Relaxed structures from a DFT study of interstitial H in amorphous In-Ga oxide (In:Ga = 2:1)

They can include metastable forms and reference structures, such as a clean host or a free molecule. Learned potentials proposed many of the starting structures, and made any amorphous part.

A periodic cell (Ga24HIn48O108, charge +1), relaxed in r2SCAN:
181
Lattice="13.2815 0 0 0 13.2815 0 0 0 13.2815" pbc="T T T"
O 10.08 8.472 0.125
O 12.748 9.215 0.129
Ga 7.057 12.04 0.128
O 3.228 0.638 0.158
O 5.452 3.903 0.194
O 8.303 4.972 0.185
In 0.137 11.175 0.199
In 8.595 1.515 0.251
Ga 1.717 1.717 0.251
In 10.004 6.285 0.267
O 8.816 12.691 0.301
In 3.589 11.989 0.365
In 11.986 0.846 0.466
In 4.887 1.872 0.501
Ga 12.675 4.213 0.63
In 3.221 4.948 0.574
In 3.315 8.665 0.581
O 0.041 2.447 0.718
O 4.412 6.698 0.73
O 6.973 7.713 0.651
O 2.143 10.644 0.895
O 5.473 12.115 1.124
O 2.867 2.949 1.199
O 10.408 1.806 1.342
Ga 6.969 4.313 1.252
O 12.192 6.801 1.363
O 11.702 12.334 1.528
In 8.517 8.784 1.569
O 7.597 2.623 1.728
O 7.661 10.739 1.686
In 11.772 8.789 1.933
O 4.74 9.261 1.926
In 9.544 11.861 2.124
O 11.983 4.295 2.325
O 9.638 6.906 2.281
O 2.09 8.131 2.308
In 5.623 7.375 2.401
O 5.049 1.474 2.542
O 2.587 5.164 2.519
O 13.161 10.447 2.553
O 6.599 5.448 2.653
O 10.073 9.81 2.693
In 5.75 10.862 2.762
In 1.939 10.133 2.956
In 10.728 2.832 3.104
Ga 2.733 3.329 3.138
O 8.768 0.176 3.233
In 6.996 1.234 3.192
In 11.456 6.012 3.347
Ga 12.425 12.02 3.266
O 2.294 1.376 3.39
Ga 2.606 6.755 3.411
O 7.318 8.175 3.515
O 3.549 11.468 3.561
In 8.275 6.212 3.706
In 3.955 0.204 3.767
O 9.648 4.61 3.886
O 4.355 6.967 4.031
O 11.909 8.032 3.981
O 6.146 12.672 3.992
O 12.274 1.675 4.07
O 10.785 11.841 4.129
O 1.238 3.449 4.271
O 4.208 3.716 4.297
O 0.499 12.593 4.347
Ga 0.816 1.525 4.468
O 5.681 10.151 4.743
O 1.37 6.55 4.76
In 10.697 9.759 4.8
O 6.924 2.439 4.887
O 9.968 2.21 5.043
O 1.858 9.761 5
In 9.648 0.093 5.093
O 12.268 5.208 5.23
In 5.091 5.444 5.249
Ga 7.103 9.022 5.152
Ga 0.824 4.851 5.329
O 9.314 7.529 5.305
Ga 5.145 2.546 5.381
In 8.518 3.676 5.503
O 7.226 5.47 5.494
H 10.245 7.367 5.536
In 0.261 8.193 5.524
O 8.125 10.588 5.469
Ga 6.672 11.863 5.552
O 4.438 0.913 5.689
O 12.642 10.1 5.672
In 3.736 10.67 5.667
Ga 0.746 11.271 5.685
Ga 11.817 1.907 5.919
O 0.426 1.545 6.32
O 11.108 0.322 6.531
O 8.113 12.869 6.53
O 2.207 11.961 6.601
O 5.088 3.674 6.847
O 3.819 6.034 6.808
O 11.821 7.495 6.757
O 6.853 8.186 6.754
O 10.255 10.001 6.843
O 9.736 5.031 6.949
Ga 11.51 5.599 6.868
O 4.151 9.124 6.92
O 5.336 11.712 6.86
O 1.276 4.468 7.072
In 8.271 6.649 7.111
O 11.652 3.26 7.253
Ga 8.853 11.101 7.273
Ga 3.201 7.66 7.378
O 1.387 7.916 7.36
O 8.318 2.831 7.53
In 4.684 0.221 7.733
In 1.26 0.222 7.765
In 3.245 4.296 7.885
Ga 10.964 8.716 7.909
O 2.971 1.348 8.113
In 5.835 9.551 8.115
O 13.077 11.959 8.064
Ga 9.974 3.444 8.161
In 8.33 0.756 8.384
O 6.231 1.405 8.548
In 0.107 3.355 8.496
In 6.485 3.579 8.482
O 9.595 7.628 8.502
O 7.615 10.571 8.504
In 11.476 13.251 8.521
O 7.255 5.599 8.612
O 12.242 5.578 8.595
O 9.695 12.166 8.671
In 0.145 7.271 8.888
O 10.221 1.647 9.022
O 3.97 7.572 9.1
O 12.317 9.068 9.124
O 13.179 1.227 9.222
O 2.055 3.446 9.424
O 4.736 4.519 9.429
In 5.641 6.487 9.54
O 4.836 10.474 9.645
In 0.266 10.764 9.678
O 9.928 4.177 9.86
O 4.352 13.131 9.931
O 6.615 8.379 10.014
O 2.139 9.998 9.975
In 2.978 1.548 10.217
O 1.481 6.448 10.195
O 7.87 0.047 10.308
In 8.606 7.96 10.288
In 8.405 11.357 10.318
Ga 3.337 11.51 10.281
O 1.669 12.712 10.261
O 12.681 3.804 10.53
O 6.777 3.276 10.631
In 11.347 5.551 10.641
In 2.784 8.095 10.678
O 9.612 9.722 10.711
In 6.149 1.056 10.786
In 10.945 2.477 10.876
Ga 0.37 0.559 11.137
In 1.44 4.491 11.138
O 12.215 7.344 11.298
Ga 5.5 9.957 11.279
Ga 5.07 4.082 11.373
In 8.305 4.454 11.424
O 9.382 6.364 11.361
O 4.51 2.245 11.466
O 6.158 5.79 11.495
O 12.523 11.016 11.472
O 11.856 0.792 11.632
O 1.494 2.028 11.657
O 3.396 4.857 11.826
In 11.326 9.251 11.773
O 9.215 2.587 11.944
O 6.972 10.904 11.901
O 4.685 8.418 11.981
O 3.976 10.979 11.954
O 1.963 7.988 12.536
O 11.325 4.812 12.742
Ga 5.766 7.067 12.74
O 6.558 0.736 12.882
In 0.178 7.147 13.019
O 0.891 5.108 13.144
O 0.612 13.198 13.11

A periodic cell (Ga24HIn48O108, charge +1), relaxed in HSE06:
181
Lattice="13.2815 0 0 0 13.2815 0 0 0 13.2815" pbc="T T T"
O 10.051 8.447 0.134
O 12.713 9.24 0.147
Ga 7.053 12.057 0.13
O 3.224 0.657 0.208
Ga 1.728 1.753 0.244
O 5.447 3.882 0.192
O 8.296 4.948 0.156
In 0.137 11.173 0.171
In 8.621 1.516 0.262
In 9.952 6.289 0.251
O 8.805 12.703 0.331
In 3.565 12.01 0.383
In 12.002 0.851 0.466
In 4.905 1.86 0.502
Ga 12.677 4.233 0.626
In 3.235 4.948 0.576
O 6.987 7.708 0.646
In 3.311 8.652 0.608
O 0.041 2.459 0.694
O 4.414 6.704 0.719
O 2.137 10.657 0.902
O 5.46 12.079 1.107
O 2.864 2.969 1.212
Ga 6.969 4.298 1.236
O 10.427 1.791 1.37
O 12.272 6.841 1.426
O 11.715 12.338 1.522
In 8.517 8.785 1.587
O 7.583 2.6 1.708
O 7.668 10.735 1.698
O 4.764 9.251 1.912
In 11.792 8.796 1.963
In 9.541 11.859 2.133
O 11.988 4.306 2.32
O 9.653 6.881 2.278
O 2.123 8.157 2.34
In 5.637 7.365 2.39
O 5.066 1.444 2.53
O 2.598 5.18 2.512
O 6.627 5.453 2.618
O 13.167 10.435 2.585
O 10.089 9.817 2.694
In 5.746 10.858 2.759
In 1.947 10.153 2.961
In 10.758 2.842 3.113
Ga 2.748 3.35 3.147
In 7.002 1.225 3.194
Ga 12.437 12.026 3.248
O 8.758 0.152 3.252
In 11.47 6.021 3.335
O 2.318 1.402 3.426
Ga 2.619 6.76 3.418
O 7.322 8.164 3.51
O 3.545 11.483 3.572
In 8.281 6.195 3.699
In 3.962 0.209 3.773
O 9.648 4.594 3.884
O 4.375 6.945 4.019
O 11.891 8.044 4.015
O 6.146 12.662 3.986
O 12.304 1.718 4.091
O 10.801 11.855 4.124
O 1.271 3.477 4.299
O 4.239 3.733 4.283
O 0.508 12.592 4.326
Ga 0.841 1.566 4.491
O 5.666 10.142 4.734
O 1.373 6.564 4.76
In 10.759 9.797 4.794
O 6.934 2.436 4.874
O 9.979 2.201 5.034
O 1.881 9.771 4.998
In 9.652 0.098 5.095
Ga 7.09 9.017 5.147
O 12.269 5.22 5.229
Ga 0.823 4.873 5.345
In 5.095 5.449 5.262
O 9.279 7.464 5.308
Ga 5.159 2.559 5.37
In 8.527 3.663 5.495
O 7.219 5.443 5.474
H 10.225 7.36 5.479
In 0.276 8.202 5.53
O 8.093 10.587 5.485
Ga 0.776 11.279 5.649
Ga 6.662 11.863 5.551
O 4.447 0.933 5.678
O 12.675 10.106 5.697
In 3.748 10.666 5.692
Ga 11.83 1.9 5.929
O 0.434 1.526 6.331
O 11.111 0.319 6.526
O 8.124 12.868 6.524
O 2.194 11.957 6.617
O 6.847 8.171 6.74
O 5.073 3.663 6.85
O 3.829 6.032 6.818
O 11.853 7.483 6.763
O 10.246 9.981 6.811
O 5.315 11.748 6.839
Ga 11.5 5.598 6.865
O 9.737 5.014 6.953
O 4.165 9.132 6.963
O 1.273 4.474 7.085
In 8.255 6.63 7.097
O 11.658 3.246 7.264
Ga 8.847 11.088 7.26
Ga 3.219 7.657 7.399
O 1.407 7.903 7.351
O 8.321 2.82 7.524
In 4.677 0.248 7.717
In 1.248 0.21 7.79
In 3.245 4.292 7.884
Ga 10.965 8.7 7.881
O 2.954 1.344 8.117
O 13.059 11.972 8.126
Ga 9.973 3.437 8.156
In 5.854 9.502 8.161
In 8.322 0.745 8.369
O 6.232 1.407 8.541
In 0.105 3.356 8.508
In 6.48 3.565 8.474
O 9.585 7.628 8.468
O 7.607 10.567 8.494
In 11.459 13.246 8.512
O 7.223 5.57 8.567
O 12.226 5.578 8.599
O 9.691 12.146 8.66
In 0.148 7.25 8.84
O 10.208 1.627 9.016
O 3.937 7.524 9.135
O 12.321 9.033 9.096
O 13.161 1.241 9.223
O 2.047 3.467 9.427
O 4.732 4.493 9.428
In 5.631 6.452 9.535
O 4.824 10.457 9.661
In 0.23 10.723 9.678
O 9.951 4.154 9.864
O 6.633 8.304 9.93
O 4.355 13.138 9.897
O 2.119 10.016 9.98
In 2.983 1.558 10.207
O 1.428 6.496 10.233
O 1.68 12.745 10.243
O 7.849 0.025 10.275
In 8.611 7.938 10.253
In 8.39 11.341 10.296
Ga 3.317 11.537 10.251
O 12.68 3.814 10.54
O 6.784 3.282 10.628
In 11.35 5.55 10.658
In 2.765 8.125 10.688
O 9.574 9.704 10.736
In 6.149 1.046 10.775
In 10.957 2.453 10.848
Ga 0.38 0.568 11.135
In 1.438 4.525 11.13
O 9.359 6.341 11.331
O 12.159 7.352 11.347
Ga 5.438 10.049 11.335
O 4.522 2.23 11.449
Ga 5.068 4.075 11.375
In 8.329 4.414 11.413
O 6.109 5.8 11.498
O 12.505 10.978 11.464
O 11.871 0.803 11.642
O 1.511 2.02 11.652
O 3.382 4.822 11.838
In 11.283 9.246 11.809
O 6.958 10.931 11.898
O 3.936 11.061 11.944
O 9.255 2.571 11.956
O 4.691 8.47 11.996
O 1.956 8.018 12.551
Ga 5.764 7.098 12.73
O 11.32 4.864 12.768
O 6.559 0.728 12.869
In 0.164 7.167 13.018
O 0.877 5.13 13.128
O 0.609 13.183 13.095

A periodic cell (Ga24HIn48O108, charge -1), relaxed in r2SCAN:
181
Lattice="13.2815 0 0 0 13.2815 0 0 0 13.2815" pbc="T T T"
O 10.108 8.472 0.109
O 12.765 9.146 0.103
O 8.794 12.58 0.149
O 0.732 13.149 0.057
In 8.6 1.39 0.16
O 5.667 3.834 0.154
O 8.431 4.92 0.21
Ga 7.039 11.941 0.157
O 3.297 0.675 0.277
Ga 1.828 1.805 0.328
In 10.047 6.301 0.272
In 0.091 11.124 0.32
In 3.583 11.997 0.408
In 4.961 1.898 0.54
In 3.075 5.091 0.578
O 7.02 7.623 0.595
Ga 12.636 4.213 0.671
In 3.273 8.715 0.734
O 0.154 2.525 0.773
O 4.413 6.693 0.76
In 12.167 0.829 0.861
O 2.162 10.654 1
O 10.388 1.731 1.207
O 2.989 3.059 1.193
O 5.478 12.095 1.179
Ga 7.08 4.32 1.283
O 11.617 12.113 1.33
O 12.217 6.744 1.376
In 8.517 8.729 1.553
O 7.66 10.672 1.605
O 7.919 2.693 1.854
O 4.858 9.235 1.891
In 11.783 8.749 1.953
In 9.614 11.721 1.958
O 11.695 4.232 2.261
O 9.657 6.886 2.29
In 5.659 7.331 2.394
O 2.533 5.243 2.544
O 2.116 8.242 2.478
O 13.111 10.419 2.491
O 5.255 1.533 2.568
O 6.692 5.445 2.682
O 10.065 9.739 2.713
In 10.037 3.022 2.752
In 5.823 10.808 2.818
O 12.733 0.676 3
Ga 2.734 3.385 3.108
In 1.841 10.302 3.14
O 8.72 13.156 3.113
In 7.187 1.273 3.341
O 2.455 1.397 3.284
Ga 12.51 12.085 3.293
In 11.433 5.969 3.395
O 7.284 8.259 3.411
Ga 2.642 6.814 3.49
O 3.666 11.44 3.612
In 4.103 0.198 3.709
In 8.291 6.37 3.815
Ga 0.785 1.431 4.042
O 1.059 3.395 4.004
O 9.602 4.73 4.015
O 11.956 7.963 3.991
O 6.193 12.703 4.047
O 4.409 6.951 4.052
O 10.93 11.744 4.218
O 0.816 12.076 4.317
O 4.048 3.794 4.397
O 9.332 2.065 4.486
H 11.828 2.771 4.474
O 1.463 6.447 4.848
O 5.854 10.131 4.817
In 9.7 0.017 4.943
O 6.745 2.563 4.915
In 10.686 9.597 4.865
O 1.974 9.607 5.128
Ga 7.406 8.967 5.198
Ga 0.831 4.728 5.253
O 12.334 5.306 5.268
In 5.101 5.475 5.335
O 9.082 7.848 5.305
Ga 4.995 2.564 5.4
In 8.429 3.684 5.521
O 8.253 10.647 5.503
O 7.217 5.52 5.553
In 0.296 8.047 5.581
Ga 6.745 11.83 5.565
O 4.343 0.906 5.687
In 3.835 10.626 5.677
O 12.69 9.915 5.795
O 0.399 1.354 5.861
Ga 11.947 2.13 5.863
Ga 0.822 11.054 5.88
O 10.972 0.685 6.425
O 8.18 12.917 6.509
O 2.299 11.862 6.74
O 6.86 8.242 6.839
O 5.058 3.684 6.878
Ga 11.522 5.633 6.901
O 3.845 6.065 6.898
O 11.918 7.491 6.939
O 10.338 10.071 6.917
O 5.407 11.721 6.893
O 1.335 4.232 6.954
O 9.746 5.085 6.984
O 4.178 9.144 7.021
In 8.34 6.746 7.123
O 11.664 3.372 7.252
Ga 8.929 11.17 7.295
In 1.297 0.319 7.478
O 8.354 2.852 7.526
Ga 3.222 7.692 7.478
O 1.409 7.864 7.457
In 4.681 0.222 7.721
In 3.252 4.293 7.907
O 13.123 11.995 7.948
Ga 11.005 8.772 7.963
O 2.975 1.399 8.08
In 5.906 9.642 8.114
Ga 10 3.473 8.191
In 11.542 0.087 8.34
In 8.374 0.782 8.358
O 6.24 1.416 8.531
In 0.099 3.449 8.545
In 6.492 3.604 8.483
O 7.688 10.653 8.544
O 12.328 5.539 8.633
O 7.269 5.627 8.592
O 9.644 7.673 8.578
O 9.782 12.263 8.658
O 13.227 1.34 8.798
O 10.273 1.692 9.05
In 0.111 7.33 8.973
O 3.935 7.538 9.21
O 12.327 9.167 9.224
O 4.751 4.532 9.449
O 2.058 3.495 9.46
In 5.665 6.512 9.533
O 4.837 10.465 9.658
In 0.288 10.9 9.674
O 9.947 4.176 9.894
O 4.298 13.129 9.892
O 2.121 10.018 10.043
O 6.632 8.411 10.072
In 2.911 1.534 10.188
O 7.881 0.094 10.29
O 1.424 6.488 10.32
Ga 3.352 11.498 10.298
In 8.626 8.001 10.351
In 8.458 11.426 10.365
O 1.611 12.724 10.378
O 6.798 3.284 10.615
O 12.701 3.778 10.592
In 11.349 5.533 10.647
In 6.146 1.082 10.772
In 2.773 8.117 10.779
O 9.632 9.777 10.752
In 11.005 2.414 10.956
In 1.443 4.494 11.178
O 12.191 7.347 11.265
Ga 5.512 9.929 11.276
O 4.495 2.24 11.422
Ga 5.089 4.076 11.384
In 8.327 4.438 11.442
O 9.378 6.366 11.375
Ga 0.459 0.388 11.512
O 6.144 5.793 11.496
O 12.601 11.065 11.521
O 1.534 1.977 11.725
In 11.378 9.3 11.746
O 11.991 0.826 11.804
O 9.208 2.55 11.905
O 3.407 4.827 11.872
O 6.963 10.9 11.874
O 4.659 8.442 12.021
O 4.003 11.027 11.977
O 11.35 4.821 12.727
Ga 5.73 7.072 12.736
O 2.028 7.866 12.671
O 6.567 0.757 12.884
In 0.15 7.131 12.983
O 0.878 5.109 13.18

A periodic cell (Ga24HIn48O108, charge -1), relaxed in HSE06:
181
Lattice="13.2815 0 0 0 13.2815 0 0 0 13.2815" pbc="T T T"
O 5.686 3.808 0.149
O 10.067 8.455 0.104
O 12.724 9.148 0.121
O 0.721 13.11 0.056
In 8.627 1.396 0.175
O 8.432 4.915 0.184
Ga 7.043 11.948 0.173
O 8.786 12.598 0.201
O 3.292 0.696 0.321
Ga 1.849 1.855 0.317
In 10.025 6.309 0.26
In 0.067 11.111 0.326
In 3.552 12.02 0.418
In 4.978 1.889 0.544
In 3.059 5.103 0.583
O 7.003 7.641 0.592
O 0.161 2.535 0.744
Ga 12.636 4.229 0.669
O 4.394 6.706 0.748
In 3.253 8.712 0.756
In 12.189 0.833 0.869
O 2.163 10.657 1.006
O 10.413 1.736 1.222
O 2.999 3.082 1.206
O 5.459 12.065 1.157
Ga 7.094 4.311 1.271
O 12.238 6.761 1.399
O 11.61 12.13 1.355
In 8.506 8.734 1.559
O 7.658 10.678 1.625
O 7.938 2.688 1.857
O 4.848 9.225 1.894
In 11.785 8.746 1.975
In 9.609 11.732 1.991
O 11.706 4.237 2.263
O 9.656 6.882 2.28
In 5.657 7.327 2.382
O 2.543 5.253 2.548
O 2.119 8.252 2.495
O 13.11 10.416 2.482
O 5.265 1.504 2.559
O 6.71 5.457 2.646
O 10.068 9.743 2.708
In 10.064 3.016 2.768
In 5.799 10.804 2.814
O 12.775 0.68 2.994
Ga 2.758 3.399 3.124
In 1.841 10.315 3.139
O 8.735 13.182 3.139
In 7.182 1.26 3.326
O 2.482 1.419 3.325
Ga 12.509 12.092 3.281
In 11.427 5.972 3.388
O 7.277 8.249 3.404
Ga 2.644 6.819 3.496
O 3.662 11.454 3.63
In 4.11 0.202 3.733
In 8.289 6.368 3.802
O 1.088 3.41 4.024
O 9.599 4.735 4.001
O 4.415 6.935 4.039
O 11.939 7.966 4.003
O 6.197 12.692 4.036
Ga 0.8 1.457 4.051
O 10.928 11.755 4.214
O 0.816 12.046 4.292
O 4.1 3.804 4.384
O 9.41 2.089 4.52
H 11.896 2.765 4.483
O 1.451 6.456 4.842
O 5.841 10.129 4.807
O 6.785 2.546 4.902
In 10.698 9.608 4.856
In 9.708 0.034 4.96
O 1.991 9.605 5.117
Ga 7.393 8.961 5.193
Ga 0.824 4.74 5.262
O 12.328 5.306 5.263
In 5.105 5.487 5.342
O 9.057 7.833 5.295
Ga 5.036 2.577 5.394
In 8.447 3.685 5.516
O 7.212 5.502 5.529
O 8.228 10.641 5.511
In 0.294 8.046 5.582
Ga 6.73 11.823 5.561
O 4.381 0.928 5.69
In 3.841 10.62 5.694
O 12.701 9.91 5.797
Ga 0.841 11.035 5.848
O 0.416 1.334 5.864
Ga 11.968 2.117 5.88
O 11 0.667 6.427
O 8.188 12.914 6.505
O 2.267 11.854 6.74
O 6.845 8.231 6.824
O 5.06 3.681 6.88
Ga 11.518 5.621 6.899
O 3.849 6.064 6.898
O 11.929 7.476 6.931
O 10.329 10.057 6.895
O 5.384 11.747 6.873
O 1.338 4.245 6.962
O 9.743 5.079 6.983
In 8.322 6.738 7.102
O 4.181 9.15 7.052
O 11.666 3.373 7.257
Ga 8.921 11.161 7.283
O 1.418 7.848 7.443
In 1.274 0.298 7.499
O 8.358 2.846 7.524
Ga 3.23 7.689 7.491
In 4.683 0.24 7.72
In 3.259 4.296 7.902
Ga 11.007 8.758 7.938
O 13.098 12.003 8.02
O 2.954 1.373 8.085
Ga 10 3.464 8.188
In 5.912 9.591 8.159
In 11.527 0.078 8.345
In 8.368 0.772 8.351
O 6.244 1.423 8.537
In 0.106 3.45 8.545
In 6.494 3.6 8.483
O 9.63 7.676 8.539
O 7.671 10.649 8.525
O 12.324 5.544 8.637
O 7.24 5.613 8.551
O 9.768 12.249 8.648
O 13.206 1.358 8.771
In 0.115 7.323 8.941
O 10.263 1.675 9.046
O 3.916 7.505 9.228
O 12.33 9.136 9.196
O 4.751 4.513 9.449
O 2.06 3.514 9.459
In 5.659 6.489 9.533
O 4.828 10.464 9.672
In 0.26 10.873 9.699
O 9.982 4.154 9.897
O 4.289 13.136 9.873
O 6.646 8.357 9.999
O 2.109 10.022 10.036
In 2.929 1.551 10.178
O 7.861 0.067 10.266
O 1.4 6.528 10.333
In 8.626 7.973 10.312
In 8.433 11.401 10.337
Ga 3.322 11.521 10.275
O 1.599 12.704 10.377
O 6.817 3.301 10.617
O 12.717 3.787 10.594
In 11.361 5.529 10.657
In 6.166 1.093 10.774
In 2.768 8.145 10.781
O 9.597 9.755 10.758
In 11.031 2.391 10.931
In 1.447 4.542 11.157
O 9.368 6.346 11.344
O 12.157 7.349 11.299
Ga 5.45 10.021 11.33
O 4.517 2.233 11.405
Ga 5.094 4.078 11.396
In 8.37 4.4 11.439
Ga 0.484 0.376 11.529
O 6.087 5.811 11.503
O 12.568 11.017 11.53
O 1.563 1.947 11.719
O 12.019 0.83 11.798
In 11.331 9.283 11.774
O 9.25 2.527 11.91
O 3.391 4.787 11.892
O 6.952 10.922 11.88
O 4.656 8.489 12.023
O 3.965 11.096 11.968
O 11.35 4.852 12.739
Ga 5.713 7.106 12.73
O 2.011 7.905 12.669
O 6.584 0.768 12.885
In 0.139 7.151 12.989
O 0.873 5.131 13.169

A periodic cell (Ga24In48O108), relaxed in r2SCAN:
180
Lattice="13.2815 0 0 0 13.2815 0 0 0 13.2815" pbc="T T T"
In 8.588 1.406 0.137
O 10.111 8.446 0.137
O 12.763 9.104 0.096
O 0.708 13.102 0.053
O 5.688 3.791 0.153
O 8.43 4.886 0.213
Ga 7.036 11.943 0.187
O 3.27 0.643 0.285
Ga 1.828 1.8 0.31
In 10.044 6.267 0.271
In 0.076 11.082 0.31
O 8.772 12.614 0.285
In 3.572 11.97 0.423
In 4.927 1.878 0.502
In 3.08 5.064 0.572
O 7.024 7.607 0.588
Ga 12.645 4.183 0.67
O 4.418 6.666 0.736
In 3.264 8.672 0.723
In 12.16 0.798 0.825
O 0.157 2.488 0.754
O 2.155 10.612 0.982
O 10.429 1.816 1.076
O 2.997 3.032 1.188
O 5.467 12.068 1.196
Ga 7.089 4.282 1.294
O 12.204 6.697 1.348
O 11.596 12.108 1.357
In 8.507 8.725 1.557
O 7.674 10.69 1.679
O 7.949 2.653 1.881
In 11.762 8.712 1.937
O 4.851 9.198 1.872
In 9.597 11.745 2.082
O 11.769 4.174 2.298
O 9.672 6.847 2.3
In 5.648 7.295 2.382
O 2.11 8.204 2.472
O 13.09 10.393 2.473
O 5.183 1.499 2.556
O 2.597 5.205 2.558
In 10.126 2.927 2.744
O 6.675 5.414 2.678
O 10.054 9.706 2.726
In 5.797 10.753 2.822
O 12.626 0.729 3.01
Ga 2.79 3.351 3.118
In 1.822 10.269 3.108
O 8.904 0.157 3.167
In 7.099 1.155 3.194
Ga 12.47 12.088 3.249
O 2.433 1.377 3.315
In 11.449 5.933 3.364
O 7.273 8.225 3.401
Ga 2.639 6.782 3.494
O 3.65 11.409 3.611
In 4.059 0.159 3.729
In 8.284 6.329 3.793
O 9.549 4.627 3.919
Ga 0.729 1.467 3.984
O 1.073 3.396 3.97
O 11.963 7.919 3.977
O 6.243 12.625 3.995
O 4.405 6.942 4.06
O 10.869 11.726 4.161
O 4.201 3.724 4.33
O 0.774 12.097 4.257
O 10.261 2.178 4.784
O 1.412 6.417 4.817
O 5.834 10.091 4.825
O 7.033 2.415 4.868
In 10.662 9.537 4.856
In 9.73 13.261 5.043
O 1.953 9.606 5.106
Ga 0.809 4.695 5.242
O 12.276 5.157 5.241
Ga 7.39 8.931 5.189
Ga 5.231 2.54 5.322
In 5.132 5.456 5.312
O 9.076 7.812 5.29
In 8.583 3.68 5.54
O 7.252 5.462 5.536
O 8.243 10.615 5.497
O 4.512 0.911 5.638
In 0.301 8.053 5.559
Ga 6.73 11.789 5.568
In 3.821 10.589 5.681
O 0.215 1.424 5.775
O 12.669 9.918 5.755
Ga 0.798 11.059 5.809
Ga 11.733 1.969 5.974
O 8.176 12.879 6.53
O 10.994 0.416 6.596
O 2.248 11.91 6.653
O 5.162 3.64 6.814
O 6.835 8.184 6.817
O 1.347 4.183 6.925
Ga 11.513 5.619 6.869
O 3.845 5.991 6.87
O 11.916 7.463 6.886
O 10.332 10.035 6.909
O 5.37 11.706 6.867
O 9.747 5.05 6.96
O 4.149 9.11 7.031
In 8.334 6.714 7.108
O 11.626 3.301 7.25
Ga 8.924 11.125 7.306
In 1.225 0.33 7.417
O 1.414 7.814 7.422
O 8.4 2.79 7.51
Ga 3.226 7.62 7.456
In 4.683 0.228 7.684
In 3.284 4.179 7.844
Ga 11.014 8.733 7.947
O 2.949 1.39 8
O 13.124 11.976 8.018
In 5.887 9.561 8.135
Ga 10.005 3.427 8.234
In 8.388 0.728 8.402
In 11.544 0 8.546
O 6.26 1.386 8.524
In 0.099 3.436 8.518
In 6.528 3.562 8.469
O 7.661 10.598 8.525
O 12.326 5.499 8.588
O 7.295 5.58 8.591
O 9.662 7.618 8.554
O 9.75 12.188 8.729
O 13.236 1.334 8.781
In 0.126 7.283 8.944
O 10.275 1.652 9.114
O 3.941 7.489 9.187
O 12.346 9.112 9.193
O 2.064 3.465 9.434
O 4.756 4.471 9.404
In 5.666 6.453 9.51
O 4.862 10.459 9.671
In 0.307 10.835 9.688
O 4.283 13.123 9.84
O 9.943 4.173 9.898
O 6.631 8.347 10.025
O 2.15 9.987 10.04
In 2.884 1.504 10.14
O 7.847 0.033 10.318
O 1.421 6.459 10.311
In 8.62 7.944 10.316
Ga 3.357 11.491 10.285
In 8.42 11.355 10.358
O 1.631 12.695 10.388
O 6.785 3.252 10.609
O 12.707 3.77 10.572
In 11.351 5.517 10.642
O 9.614 9.715 10.748
In 6.125 1.048 10.762
In 2.789 8.078 10.763
In 11.016 2.433 11.012
In 1.456 4.463 11.159
O 12.184 7.318 11.263
Ga 5.492 9.949 11.314
O 4.473 2.202 11.409
Ga 5.082 4.036 11.356
In 8.299 4.432 11.44
O 9.378 6.341 11.384
Ga 0.474 0.354 11.512
O 6.141 5.759 11.484
O 12.583 11.018 11.514
O 1.533 1.952 11.71
O 11.993 0.78 11.751
In 11.355 9.258 11.755
O 9.168 2.53 11.855
O 3.416 4.794 11.86
O 6.977 10.864 11.925
O 4.666 8.431 12.013
O 4.014 11.053 11.971
O 11.345 4.761 12.724
Ga 5.741 7.054 12.718
O 2.032 7.829 12.651
O 6.551 0.73 12.89
In 0.156 7.096 12.968
O 0.889 5.075 13.172
